Relaxed structures: P21/c Ba3P14(011) on P63/mmc MoSe2(0001)

1 cell of Ba3P14(011) on 12 of MoSe2(0001), with [100] along [11-20]; the film is strained by +5.0% and +1.3% in the plane and −1.6% along its normal. The learned potential PET-MAD placed the film on the substrate, for up to three pairs of terminations. DFT then relaxed up to 6 Å on each side of the interface, with the rest of the substrate held and the rest of the film rigid, and the same atoms of each slab alone.

The interface (18 Ba, 48 Mo, 84 P and 96 Se atoms), relaxed in r2SCAN+rVV10:
246
Lattice="-6.6199 0 0 0 -17.1991 0 0 0 64" pbc="T T F"
Se -4.96 -16.244 6.947
Se -1.65 -16.244 6.947
Se -6.615 -13.377 6.947
Se -3.305 -13.377 6.947
Se -4.96 -10.511 6.947
Se -1.65 -10.511 6.947
Se -6.615 -7.644 6.947
Se -3.305 -7.644 6.947
Se -4.96 -4.778 6.947
Se -1.65 -4.778 6.947
Se -6.615 -1.911 6.947
Se -3.305 -1.911 6.947
Mo -6.617 -15.289 8.602
Mo -3.307 -15.289 8.602
Mo -4.962 -12.422 8.602
Mo -1.652 -12.422 8.602
Mo -6.617 -9.556 8.602
Mo -3.307 -9.556 8.602
Mo -4.962 -6.689 8.602
Mo -1.652 -6.689 8.602
Mo -6.617 -3.823 8.602
Mo -3.307 -3.823 8.602
Mo -4.962 -0.956 8.602
Mo -1.652 -0.956 8.602
Se -4.962 -16.245 10.251
Se -1.653 -16.245 10.251
Se -6.617 -13.379 10.251
Se -3.307 -13.379 10.251
Se -4.962 -10.512 10.251
Se -1.653 -10.512 10.251
Se -6.617 -7.646 10.251
Se -3.307 -7.646 10.251
Se -4.962 -4.779 10.251
Se -1.653 -4.779 10.251
Se -6.617 -1.913 10.251
Se -3.307 -1.913 10.251
Se -3.31 -15.288 13.536
Se 0 -15.288 13.536
Se -4.965 -12.422 13.536
Se -1.655 -12.422 13.536
Se -3.31 -9.555 13.536
Se 0 -9.555 13.536
Se -4.965 -6.689 13.536
Se -1.655 -6.689 13.536
Se -3.31 -3.822 13.536
Se 0 -3.822 13.536
Se -4.965 -0.956 13.536
Se -1.655 -0.956 13.536
Mo -4.965 -16.244 15.195
Mo -1.655 -16.244 15.195
Mo -3.31 -13.377 15.195
Mo 0 -13.377 15.195
Mo -4.965 -10.511 15.195
Mo -1.655 -10.511 15.195
Mo -3.31 -7.644 15.195
Mo 0 -7.644 15.195
Mo -4.965 -4.777 15.195
Mo -1.655 -4.777 15.195
Mo -3.31 -1.911 15.195
Mo 0 -1.911 15.195
Se -3.31 -15.288 16.854
Se 0 -15.288 16.854
Se -4.965 -12.422 16.854
Se -1.655 -12.422 16.854
Se -3.31 -9.555 16.854
Se 0 -9.555 16.854
Se -4.965 -6.689 16.854
Se -1.655 -6.689 16.854
Se -3.31 -3.822 16.854
Se 0 -3.822 16.854
Se -4.965 -0.956 16.854
Se -1.655 -0.956 16.854
Se -4.965 -16.244 20.099
Se -1.655 -16.244 20.099
Se -3.31 -13.377 20.099
Se 0 -13.377 20.099
Se -4.965 -10.511 20.099
Se -1.655 -10.511 20.099
Se -3.31 -7.644 20.099
Se 0 -7.644 20.099
Se -4.965 -4.777 20.099
Se -1.655 -4.777 20.099
Se -3.31 -1.911 20.099
Se 0 -1.911 20.099
Mo -3.31 -15.288 21.758
Mo 0 -15.288 21.758
Mo -4.965 -12.422 21.758
Mo -1.655 -12.422 21.758
Mo -3.31 -9.555 21.758
Mo 0 -9.555 21.758
Mo -4.965 -6.689 21.758
Mo -1.655 -6.689 21.758
Mo -3.31 -3.822 21.758
Mo 0 -3.822 21.758
Mo -4.965 -0.956 21.758
Mo -1.655 -0.956 21.758
Se -4.965 -16.244 23.417
Se -1.655 -16.244 23.417
Se -3.31 -13.377 23.417
Se 0 -13.377 23.417
Se -4.965 -10.511 23.417
Se -1.655 -10.511 23.417
Se -3.31 -7.644 23.417
Se 0 -7.644 23.417
Se -4.965 -4.777 23.417
Se -1.655 -4.777 23.417
Se -3.31 -1.911 23.417
Se 0 -1.911 23.417
Se -6.597 -3.742 26.549
Se -6.599 -15.212 26.642
Se -3.288 -15.206 26.641
Se -3.288 -9.55 26.608
Se -6.596 -9.523 26.629
Se -4.949 -6.638 26.557
Se -1.617 -6.628 26.566
Se -3.287 -3.744 26.563
Se -4.93 -0.86 26.587
Se -1.645 -0.862 26.585
Se -4.945 -12.371 26.659
Se -1.631 -12.373 26.659
Mo -6.589 -7.584 28.244
Mo -3.286 -7.601 28.186
Mo -4.946 -4.713 28.209
Mo -1.628 -4.694 28.214
Mo -6.597 -1.825 28.204
Mo -3.289 -1.845 28.24
Mo -4.94 -16.178 28.283
Mo -1.636 -16.181 28.285
Mo -6.597 -13.318 28.317
Mo -3.289 -13.315 28.319
Mo -4.944 -10.454 28.304
Mo -1.631 -10.453 28.299
Se -1.659 -6.616 29.845
Se -6.585 -3.729 29.846
Se -6.6 -9.464 29.945
Se -3.284 -9.457 29.93
Se -4.909 -6.622 29.859
Se -3.297 -3.765 29.879
Se -4.948 -0.914 29.904
Se -1.628 -0.919 29.909
Se -6.598 -15.246 29.952
Se -3.288 -15.244 29.955
Se -4.945 -12.356 29.974
Se -1.632 -12.354 29.971
P -6.488 -5.673 32.159
P -1.34 -4.309 32.94
Ba -2.102 -7.66 33.246
P -4.977 -5.582 33.686
P -4.706 -3.389 33.88
P -3.383 -10.903 34.196
P -0.15 -2.9 34.223
P -1.347 -10.456 34.767
P -4.626 -9.215 35.112
P -1.151 -4.675 35.18
Ba -2.686 -0.906 35.224
P -6.324 -6.266 35.319
P -5.19 -15.597 35.608
P -4.444 -11.255 36.136
P -3.224 -7.988 36.216
Ba -0.597 -13.037 36.652
P -1.726 -9.515 36.724
P -6.43 -16.936 36.822
Ba -4.058 -4.656 36.801
P -3.694 -15.15 37.097
P -4.93 -1.219 37.454
P -3.03 -10.973 37.734
P -3.496 -17.066 38.359
Ba -5.473 -8.624 38.49
P -0.385 -4.501 38.485
P -1.889 -2.946 38.523
P -0.142 -15.849 38.713
P -4.705 -15.325 39.135
P -1.406 -6.369 39.215
P -6.558 -11.571 39.53
P -3.459 -5.857 39.678
P -3.119 -3.723 40.176
Ba -6.057 -1.579 40.388
P -1.379 -10.351 40.595
P -0.141 -5.158 40.65
Ba -2.069 -13.934 40.836
P -5.016 -11.781 41.066
P -4.684 -9.645 41.577
P -1.574 -3.925 41.706
P -0.121 -9.139 42.036
P -3.425 -0.198 42.119
P -1.369 -16.861 42.529
P -6.25 -12.568 42.712
P -1.131 -11.013 42.753
Ba -2.652 -6.867 42.764
P -4.677 -15.693 42.911
P -5.109 -4.62 43.467
P -3.241 -14.371 43.855
P -4.457 -0.459 44.074
P -1.719 -15.849 44.447
Ba -4.045 -10.953 44.519
Ba -0.742 -2.346 44.518
P -6.361 -6.036 44.583
P -3.622 -4.233 44.97
P -4.852 -7.529 45.163
P -2.976 -0.053 45.58
P -3.417 -6.215 46.123
Ba -5.422 -15.01 46.283
P -0.335 -10.887 46.278
P -1.839 -9.332 46.316
P -0.092 -5.036 46.506
P -4.655 -4.512 46.928
P -1.356 -12.755 47.008
P -6.508 -0.758 47.323
P -3.409 -12.243 47.471
P -3.069 -10.108 47.969
Ba -6.007 -7.964 48.181
P -1.329 -16.737 48.388
P -0.091 -11.544 48.443
Ba -2.019 -3.12 48.629
P -4.966 -0.967 48.859
P -4.633 -16.031 49.37
P -1.524 -10.311 49.499
P -0.071 -15.525 49.829
P -3.375 -6.583 49.912
P -1.319 -6.048 50.322
P -6.199 -1.754 50.505
P -1.081 -0.199 50.546
Ba -2.602 -13.253 50.557
P -4.627 -4.88 50.704
P -5.032 -10.971 51.319
P -3.175 -3.497 51.569
P -4.375 -6.784 51.95
P -1.664 -4.959 52.207
P -6.33 -12.456 52.287
Ba -4.041 -0.071 52.264
Ba -0.852 -8.889 52.384
P -4.871 -14.013 52.779
P -3.605 -10.76 52.916
P -2.88 -6.313 53.431
Ba -5.388 -3.844 53.818
P -1.745 -15.816 53.932
P -3.45 -12.819 53.897
P -0.255 -0.166 54.091
P -0.1 -11.574 54.265
P -4.684 -11.166 54.843
P -1.314 -1.965 54.946
P -3.362 -1.423 55.16
P -3.046 -16.481 55.591
Ba -6.035 -14.539 55.754
P -0.178 -0.637 56.352
P -1.624 -16.549 57.247

The strained slab of P21/c Ba3P14(011) alone (18 Ba and 84 P atoms), relaxed in r2SCAN+rVV10:
102
Lattice="-6.6199 0 0 0 -17.1991 0 0 0 40.32" pbc="T T F"
P -6.344 -5.347 7.427
P -1.186 -4.052 8.287
Ba -1.956 -7.323 8.93
P -4.946 -5.409 9.101
P -4.62 -3.255 9.495
P -0.062 -2.718 9.708
P -3.302 -10.736 9.834
P -1.267 -10.299 10.408
P -1.128 -4.502 10.579
P -4.542 -9.068 10.775
P -6.271 -6.059 10.757
Ba -2.591 -0.902 10.898
P -5.101 -15.565 11.264
P -4.361 -11.133 11.766
P -3.132 -7.87 11.887
Ba -0.502 -12.957 12.291
P -1.639 -9.411 12.383
Ba -3.958 -4.636 12.389
P -6.34 -16.909 12.47
P -3.601 -15.125 12.749
P -4.847 -1.193 13.108
P -2.941 -10.889 13.364
P -3.411 -17.043 14.015
Ba -5.385 -8.595 14.132
P -0.297 -4.472 14.127
P -1.801 -2.917 14.165
P -0.054 -15.82 14.355
P -4.617 -15.296 14.777
P -1.318 -6.34 14.857
P -6.47 -11.542 15.172
P -3.371 -5.828 15.32
P -3.031 -3.694 15.818
Ba -5.969 -1.55 16.03
P -1.291 -10.322 16.237
P -0.053 -5.129 16.293
Ba -1.981 -13.905 16.479
P -4.928 -11.752 16.709
P -4.596 -9.616 17.219
P -1.486 -3.896 17.348
P -0.033 -9.111 17.678
P -3.337 -0.169 17.761
P -1.281 -16.832 18.171
P -6.162 -12.539 18.354
P -1.043 -10.984 18.395
Ba -2.564 -6.838 18.406
P -4.589 -15.664 18.553
P -5.021 -4.591 19.109
P -3.153 -14.342 19.497
P -4.369 -0.43 19.716
P -1.631 -15.82 20.089
Ba -3.957 -10.924 20.161
P -6.273 -6.007 20.226
Ba -0.654 -2.317 20.16
P -3.534 -4.204 20.612
P -4.764 -7.5 20.806
P -2.888 -0.024 21.222
P -3.328 -6.186 21.765
Ba -5.334 -14.981 21.925
P -0.247 -10.858 21.92
P -1.751 -9.303 21.958
P -0.004 -5.007 22.148
P -1.268 -12.726 22.65
P -4.567 -4.483 22.57
P -6.42 -0.729 22.965
P -3.321 -12.214 23.113
P -2.981 -10.079 23.611
Ba -5.919 -7.935 23.823
P -1.241 -16.708 24.03
P -0.003 -11.515 24.085
Ba -1.931 -3.091 24.271
P -4.878 -0.938 24.502
P -4.545 -16.002 25.012
P -1.436 -10.282 25.141
P -6.603 -15.496 25.471
P -3.287 -6.554 25.554
P -1.231 -6.019 25.964
P -6.111 -1.725 26.147
Ba -2.514 -13.224 26.199
P -0.993 -0.17 26.188
P -4.539 -4.851 26.346
P -4.944 -10.942 26.961
P -3.086 -3.468 27.211
P -4.287 -6.755 27.592
P -1.576 -4.93 27.849
P -6.242 -12.427 27.93
Ba -3.953 -0.042 27.906
Ba -0.764 -8.86 28.026
P -4.783 -13.984 28.421
P -3.517 -10.731 28.558
P -2.792 -6.284 29.073
P -3.362 -12.79 29.54
Ba -5.299 -3.815 29.46
P -1.657 -15.787 29.574
P -0.167 -0.137 29.733
P -0.012 -11.545 29.907
P -4.596 -11.137 30.485
P -1.226 -1.936 30.588
P -3.274 -1.394 30.803
P -2.958 -16.452 31.233
Ba -5.947 -14.51 31.396
P -0.09 -0.608 31.994
P -1.536 -16.52 32.889
